Relaxed surfaces of ZnSiAs2 (P-42c)

Miller indices refer to the conventional cell with roughly a = 5.6 Å, c = 11.0 Å. A slab's termination, or an adsorbate's site, needn't be the most stable one. Unless it was free, the lattice is the bulk crystal's, which may come from another functional.

A (110) slab (24 As, 12 Si and 12 Zn atoms), relaxed in r2SCAN with the first 16 atoms held:
48
Lattice="7.9126 0 0 0 10.9607 0 0 0 23.8927" pbc="T T F"
As 3.907 1.363 10.926
Si 1.978 2.74 10.939
Zn 5.934 2.74 10.939
As 4.005 6.843 10.926
Zn 1.978 8.22 10.939
Si 5.934 8.22 10.939
As 0.049 1.363 10.952
As 7.864 6.843 10.952
Si 0 0 12.917
Zn 3.956 0 12.917
As 1.965 4.117 12.868
Si 0 5.48 12.917
Zn 3.956 5.48 12.917
As 5.947 9.598 12.868
As 5.947 4.117 12.966
As 1.965 9.598 12.966
As 7.84 1.352 6.646
As 0.073 6.832 6.646
As 4.07 1.083 6.889
As 3.843 6.563 6.889
Zn 2.011 2.347 7.392
Zn 5.901 7.827 7.392
Si 5.977 2.329 7.451
Si 1.935 7.81 7.451
Zn 7.844 0.124 8.819
Zn 0.069 5.604 8.819
As 5.984 4.156 8.89
As 1.929 9.636 8.89
As 2.008 4.129 9.025
Si 3.981 5.449 8.97
As 5.905 9.609 9.025
Si 3.932 10.929 8.97
As 3.997 1.411 14.895
As 7.909 1.372 14.894
Si 5.971 2.735 14.914
As 0.004 6.852 14.894
As 3.916 6.891 14.895
Si 1.942 8.216 14.914
Zn 1.98 2.849 15.009
Zn 5.933 8.329 15.009
Si 3.82 5.075 16.352
Si 4.092 10.555 16.352
Zn 0.076 5.069 16.496
Zn 7.837 10.55 16.496
As 5.832 3.961 16.93
As 2.08 9.442 16.93
As 2.071 3.98 17.268
As 5.841 9.46 17.268

A (103) slab (64 As, 32 Si and 32 Zn atoms), relaxed in r2SCAN:
128
Lattice="11.1902 0 0 0 20.0469 0 0 0 26.1764" pbc="T T F"
As 1.392 3.399 7.151
As 9.721 13.326 7.376
As 4.82 12.686 7.593
As 7.577 3.144 7.674
As 3.981 17.064 7.846
Si 1.879 1.223 7.895
As 9.872 17.468 7.937
As 1.152 7.048 7.975
As 7.019 7.186 7.99
Si 10.453 11.216 8.012
Zn 5.268 15.038 8.088
Zn 10.954 15.309 8.097
Si 2.464 5.129 8.291
Zn 0.335 19.241 8.423
Si 8.213 5.204 8.496
As 9.181 1.438 8.572
Zn 8.391 9.375 8.552
As 1.526 11.085 8.641
As 6.747 11.449 8.747
Zn 5.24 18.841 8.778
As 4.039 1.004 8.878
Zn 2.464 8.861 8.87
Zn 11.122 2.793 9.18
Zn 5.594 2.89 9.159
Si 3.083 12.882 9.28
Si 8.332 13.145 9.256
As 1.636 14.809 9.518
As 4.34 4.923 9.621
As 7.154 15.155 9.583
As 10.056 4.902 9.829
Si 2.947 16.762 9.902
Si 8.629 17.013 9.884
Si 5.695 6.902 9.975
Si 0.06 6.902 10.116
As 7.118 18.824 10.325
As 4.295 8.755 10.429
As 9.823 8.748 10.509
As 1.578 18.682 10.461
Si 8.316 0.807 10.719
Zn 0.109 10.696 10.709
Zn 5.729 10.702 10.793
Si 2.905 0.557 10.914
As 1.422 2.439 11.137
As 9.759 12.576 11.108
As 6.845 2.578 11.25
As 4.291 12.573 11.294
Zn 0.119 14.47 11.443
Zn 5.74 14.58 11.548
Zn 2.812 4.454 11.59
Zn 8.346 4.489 11.584
As 6.975 6.47 11.933
As 9.831 16.422 11.861
As 4.217 16.465 11.89
As 1.482 6.505 11.97
Zn 0.008 18.346 12.288
Zn 5.711 18.332 12.251
Si 8.446 8.314 12.4
Si 2.918 8.371 12.374
As 9.775 0.276 12.573
As 7.088 10.244 12.722
As 1.523 10.313 12.664
As 4.31 0.216 12.777
Si 11.165 2.134 12.996
Si 8.483 12.14 13.049
Si 2.888 12.212 13.127
Si 5.57 2.171 13.18
As 9.905 4.088 13.399
As 7.118 14.039 13.513
As 1.493 14.107 13.455
As 4.18 4.029 13.604
Si 2.851 16.038 13.777
Si 8.513 15.981 13.802
Zn 0.116 6.019 13.925
Zn 5.603 6.005 13.888
As 7.077 17.847 14.206
As 1.38 17.881 14.244
As 4.236 7.929 14.315
As 9.812 7.886 14.286
Zn 0.145 9.772 14.629
Zn 2.751 19.862 14.592
Zn 8.407 19.897 14.587
Zn 5.714 9.881 14.733
As 1.25 1.726 14.926
As 9.886 11.778 14.883
As 7.017 1.865 15.039
As 4.164 11.776 15.068
Si 8.5 3.747 15.263
Zn 0.134 13.649 15.383
Si 2.721 3.497 15.458
Zn 5.704 13.655 15.467
As 7.173 5.669 15.716
As 4.228 15.604 15.667
As 9.89 15.596 15.747
As 1.523 5.528 15.852
Si 5.655 17.449 16.061
Si 0.1 17.449 16.201
Si 3.034 7.338 16.292
Si 8.542 7.59 16.275
As 4.461 19.449 16.348
As 1.559 9.197 16.593
As 9.935 19.428 16.555
As 7.232 9.542 16.658
Si 2.737 11.206 16.92
Si 8.678 11.469 16.897
Zn 11.189 1.414 17.018
Zn 5.527 1.512 16.997
As 9.634 3.301 17.298
Zn 8.059 15.49 17.306
Zn 10.835 5.51 17.398
As 1.152 12.902 17.43
As 7.121 13.267 17.535
As 3.586 2.867 17.604
Zn 2.796 14.976 17.624
Si 2.618 19.147 17.681
Zn 5.93 5.11 17.754
Si 8.06 19.222 17.885
Zn 5.358 9.042 18.079
Zn 10.863 9.314 18.089
As 4.276 6.883 18.24
Si 4.858 13.136 18.165
As 1.424 17.166 18.186
As 6.747 17.303 18.201
Si 7.474 3.081 18.281
As 9.576 7.287 18.331
As 1.982 1.16 18.503
As 10.416 11.665 18.584
As 4.126 11.025 18.8
As 6.987 0.906 19.026

A (102) slab (24 As, 12 Si and 12 Zn atoms), relaxed in r2SCAN with the first 16 atoms held:
48
Lattice="5.5951 0 0 0 15.6638 0 0 0 23.789" pbc="T T F"
Si 2.798 1.674 10.911
As 1.443 3.645 10.888
Si 2.798 5.59 10.911
As 1.443 7.535 10.934
Si 2.798 9.506 10.911
As 1.373 11.428 10.936
Zn 2.798 13.422 10.911
As 1.373 15.416 10.885
As 4.222 9.492 12.833
As 4.153 1.61 12.881
Zn 0 3.591 12.868
As 4.153 5.573 12.855
Zn 0 7.507 12.868
Si 0 11.423 12.868
As 4.222 13.355 12.904
Zn 0 15.339 12.868
As 1.29 3.846 6.582
As 1.338 7.618 6.685
As 1.446 11.523 6.722
As 1.191 15.323 6.857
Zn 2.372 1.796 7.376
Si 2.368 5.639 7.461
Si 2.396 9.533 7.496
Si 2.463 13.475 7.558
Zn 0.136 3.657 8.816
Zn 0.032 7.554 8.905
Zn 0.087 11.456 8.866
As 4.298 13.455 8.947
Si 0.002 15.459 8.926
As 4.219 1.717 8.951
As 4.167 5.581 8.966
As 4.165 9.544 8.964
As 1.451 3.521 14.842
Si 2.775 5.473 14.817
As 1.441 7.454 14.834
As 1.394 11.432 14.808
As 1.457 15.323 14.806
Si 2.86 1.587 14.907
Zn 2.878 9.461 14.934
Si 2.828 13.365 14.891
Si 5.203 7.497 16.239
Zn 5.175 15.216 16.349
Zn 5.212 3.537 16.357
Zn 5.174 11.432 16.388
As 4.001 5.594 16.829
As 3.978 1.584 16.918
As 3.815 13.307 16.977
As 4.181 9.325 17.051

A (211) slab (40 As, 20 Si and 20 Zn atoms), relaxed in r2SCAN with the first 28 atoms held:
80
Lattice="12.3061 0 0 5.0877 11.4298 0 0 0 25.7923" pbc="T T F"
As 14.176 5.386 10.936
As 10.559 11.095 10.959
Si 11.034 1.936 11.239
Zn 7.425 7.651 11.239
As 10.468 4.246 11.496
As 6.867 9.983 11.504
Si 7.322 0.849 11.849
Si 3.712 6.564 11.849
As 6.719 3.125 12.125
As 15.408 8.835 12.149
Zn 12.306 5.478 12.459
Si 8.697 11.193 12.459
As 3.011 2.053 12.807
As 11.716 7.791 12.815
Zn 8.594 4.391 13.069
Zn 4.984 10.106 13.069
As 11.632 1.04 13.375
As 8.015 6.75 13.399
Zn 4.881 3.305 13.678
Si 13.578 9.02 13.678
As 4.323 5.638 13.943
As 13.012 11.33 13.936
Si 1.169 2.219 14.288
Si 9.866 7.934 14.288
As 12.864 4.489 14.588
As 9.263 10.209 14.565
Zn 9.762 1.132 14.898
Si 6.153 6.847 14.898
As 6.769 0.412 7.012
As 2.9 6.217 7.166
As 11.614 5.222 7.702
Si 2.893 4.003 7.761
Si 11.669 9.739 7.76
As 8.052 10.79 7.818
Zn 12.926 3.249 8.01
Si 9.441 9.036 8.21
As 4.49 9.817 8.19
As 7.924 4.193 8.296
Zn 8.209 1.763 8.467
Zn 4.547 7.464 8.464
Zn 4.949 0.565 8.689
Si 13.448 6.289 8.781
As 4.444 2.92 9.052
As 13.114 8.611 9.147
Si 9.907 5.061 9.328
Si 6.234 10.745 9.374
As 12.842 1.621 9.717
As 9.305 7.351 9.779
Zn 15.111 9.833 9.913
Si 6.256 4.129 10
As 9.201 0.671 10.385
As 5.566 6.384 10.371
Zn 2.424 2.986 10.613
Zn 11.17 8.744 10.677
As 9.183 3.454 15.111
As 5.631 9.14 15.149
Zn 14.774 5.665 15.609
Zn 11.173 11.372 15.596
As 14.252 8.089 15.836
As 5.554 2.366 15.88
Si 10.933 4.659 16.129
As 1.905 1.33 16.386
As 10.485 7.069 16.433
Zn 7.482 10.196 16.36
Si 7.433 3.637 16.639
Si 16.209 9.16 16.721
Si 3.537 3.009 16.866
As 10.628 0.046 16.985
As 6.726 5.832 16.982
Zn 12.269 8.723 17.013
Zn 12.131 1.927 17.488
Zn 8.357 7.556 17.582
Si 8.555 0.543 17.789
As 2.747 4.772 17.994
As 11.695 10.817 18.009
Zn 4.621 6.264 18.087
As 10.887 3.774 18.368
As 8.563 2.788 18.606
As 7.229 9.346 18.648
As 4.83 8.56 18.808

A (110) slab (48 As, 24 Si and 24 Zn atoms), relaxed in r2SCAN:
96
Lattice="7.9126 0 0 0 21.9213 0 0 0 25.8345" pbc="T T F"
As 7.716 1.486 6.518
As 0.085 6.769 6.585
As 3.837 6.498 6.87
As 3.911 1.077 6.973
Zn 5.916 7.774 7.33
Si 5.836 2.327 7.434
Si 1.931 7.77 7.421
Zn 1.887 2.377 7.454
Zn 7.265 21.798 8.266
As 5.705 15.176 8.523
Si 3.969 11.237 8.57
Zn 0.085 5.583 8.75
As 2.102 9.646 8.751
As 5.99 4.146 8.864
As 5.812 9.641 8.858
As 1.969 15.11 8.907
As 5.417 20.395 8.93
Si 3.979 5.437 8.965
As 2.014 4.117 9.127
Si 3.753 0.183 9.175
Zn 0.017 10.658 9.186
Zn 7.716 16.172 9.357
Si 3.964 16.231 9.497
As 1.441 21.347 9.546
Zn 5.767 13.87 10.694
Zn 1.962 8.242 10.828
Si 5.931 8.243 10.781
As 3.833 12.384 10.776
As 7.846 12.445 10.808
Si 1.921 13.76 10.847
Zn 6.148 2.753 10.888
As 7.856 6.845 10.855
As 4.007 6.865 10.882
As 0.37 1.214 11.003
As 7.754 17.924 10.995
As 3.818 18.013 11.015
Si 5.836 19.326 11.02
As 4.081 1.497 11.097
Si 2.154 2.841 11.11
Zn 1.76 19.408 11.077
As 5.867 9.643 12.669
Si 7.802 10.989 12.721
As 1.908 9.686 12.829
Zn 3.889 11.063 12.752
As 5.859 15.178 12.823
Zn 4.134 5.507 12.877
Si 0.092 5.575 12.881
As 1.787 15.052 12.879
As 6.126 4.091 12.956
As 2.054 4.217 13.012
Zn 3.779 16.468 12.958
Si 7.821 16.535 12.954
As 6.005 20.646 13.006
Si 0.111 0.028 13.113
Zn 4.024 0.103 13.082
As 2.045 20.604 13.165
As 3.832 12.458 14.737
Si 5.759 13.802 14.724
As 0.158 6.963 14.84
As 4.095 7.053 14.82
Si 2.077 8.365 14.814
Zn 6.153 8.447 14.757
As 7.542 12.175 14.832
Zn 1.765 13.714 14.947
As 0.066 1.484 15.026
Si 5.992 2.799 14.987
As 0.057 17.805 14.98
As 3.906 17.826 14.953
Zn 5.951 19.203 15.006
As 4.079 1.424 15.058
Zn 2.146 2.909 15.141
Si 1.981 19.203 15.054
Si 3.948 5.271 16.338
As 6.472 10.387 16.289
Zn 0.197 5.212 16.477
Zn 7.896 21.619 16.649
Si 4.16 11.144 16.66
As 5.899 15.078 16.707
As 5.944 4.149 16.928
As 2.495 9.435 16.905
Si 3.933 16.398 16.869
As 1.923 15.107 16.97
As 2.1 20.602 16.977
Zn 7.828 16.543 17.084
As 5.811 20.607 17.083
Si 3.944 0.276 17.264
As 2.207 4.216 17.312
Zn 0.647 10.837 17.568
Si 2.077 13.287 18.4
Zn 6.026 13.337 18.38
Si 5.982 18.731 18.413
Zn 1.997 18.735 18.504
As 4.001 12.038 18.862
As 4.076 17.458 18.964
As 7.828 17.729 19.25
As 0.197 12.447 19.316

A (100) slab (32 As, 16 Si and 16 Zn atoms), relaxed in r2SCAN:
64
Lattice="5.5951 0 0 0 21.9213 0 0 0 25.1302" pbc="T T F"
Si 2.608 3.066 6.759
Zn 0.822 4.585 7.398
Zn 2.513 8.991 7.712
Zn 5.513 21.865 7.785
As 1.25 11.128 7.931
As 4.522 15.772 8.185
As 4.154 4.172 8.258
As 0.864 17.438 8.345
As 3.835 20.317 8.273
As 1.55 1.481 8.352
As 1.572 6.86 8.372
As 4.734 9.807 8.57
Zn 5.538 2.743 9.739
Si 2.768 16.519 9.72
Si 5.361 19.117 9.705
Si 2.723 21.872 9.735
Si 3.019 5.544 9.794
Si 2.804 10.886 9.825
Zn 5.225 14.184 9.837
Si 0.248 8.144 9.885
As 1.175 20.569 11.017
As 1.482 4.171 11.127
As 4.157 12.409 11.134
As 1.501 15.024 11.141
As 4.108 1.338 11.173
As 4.388 6.868 11.213
As 4.027 17.868 11.192
As 1.563 9.525 11.291
Zn 5.497 16.396 12.448
Si 2.784 2.756 12.506
Zn 0.059 10.995 12.517
Zn 2.536 19.219 12.459
Zn 5.536 0.035 12.613
Si 2.811 13.717 12.624
Zn 0.098 5.435 12.682
Zn 3.059 8.258 12.671
As 4.032 20.486 13.839
As 1.568 6.908 13.938
As 1.207 17.828 13.917
As 1.438 1.449 13.996
As 4.094 4.063 13.989
As 1.487 12.299 13.957
As 4.113 15.132 14.003
As 4.42 9.608 14.113
Si 5.347 19.105 15.245
Zn 0.37 3.223 15.293
Si 2.576 16.505 15.336
Si 2.792 21.846 15.305
Si 2.828 5.558 15.41
Si 0.234 8.156 15.425
Si 2.872 10.911 15.395
Zn 0.058 13.704 15.391
As 0.861 20.768 16.56
As 4.731 6.477 16.785
As 4.045 12.442 16.779
As 4.023 17.82 16.758
As 1.073 4.812 16.945
As 1.76 9.356 16.857
As 1.441 15.133 16.872
As 4.345 0.168 17.199
Zn 0.082 10.904 17.345
Zn 3.083 19.952 17.418
Zn 4.773 15.545 17.732
Si 2.987 14.027 18.371
